Relaxed surfaces of K3Cu3P2 (R-3m)

Miller indices refer to the conventional cell with roughly a = 5.7 Å, c = 19.5 Å. A slab's termination, or an adsorbate's site, needn't be the most stable one. Unless it was free, the lattice is the bulk crystal's, which may come from another functional.

A (0001) slab (12 Cu, 12 K and 8 P atoms), relaxed in r2SCAN+rVV10:
32
Lattice="5.6149 0 0 0 9.7253 0 0 0 28.7875" pbc="T T F"
K 0 9.697 8.351
K 0 6.242 9.088
K 2.807 1.907 9.153
P 2.807 8.227 9.469
P 0 3.141 9.618
Cu 2.807 6.575 11.013
Cu 1.392 4.046 11.11
Cu 4.223 4.046 11.11
Cu 1.442 8.909 11.115
Cu 4.173 8.909 11.115
Cu 0 1.573 11.182
P 2.807 4.95 12.566
P 0 9.646 12.665
K 2.807 1.636 12.883
K 0 6.468 12.909
K 0 3.253 14.406
K 2.807 8.093 14.382
K 2.807 4.878 15.878
K 0 9.71 15.904
P 2.807 1.701 16.122
P 0 6.396 16.221
Cu 2.807 0.047 17.606
Cu 1.366 2.437 17.673
Cu 4.249 2.437 17.673
Cu 1.416 7.3 17.678
Cu 4.199 7.3 17.678
Cu 0 4.771 17.774
P 2.807 8.205 19.17
P 0 3.119 19.318
K 0 9.439 19.635
K 2.807 5.104 19.699
K 2.807 1.649 20.437

A (0001) slab (6 Cu, 6 K and 4 P atoms), relaxed in r2SCAN+rVV10 with the first 8 atoms held:
16
Lattice="5.6149 0 0 -2.8074 4.8626 0 0 0 27.2984" pbc="T T F"
Cu 0 1.621 11.087
Cu -1.404 4.052 11.087
Cu 1.404 4.052 11.087
P 0 0 12.622
K 2.807 1.621 12.905
K 0 3.242 14.394
K 0 0 15.883
P 2.807 1.621 16.165
K 0 0 7.998
K 2.807 1.621 9.355
P 0 3.242 9.519
Cu -1.389 2.44 17.688
Cu 1.389 2.44 17.688
Cu 0 4.845 17.688
P 0 3.242 19.206
K 0 0 19.916
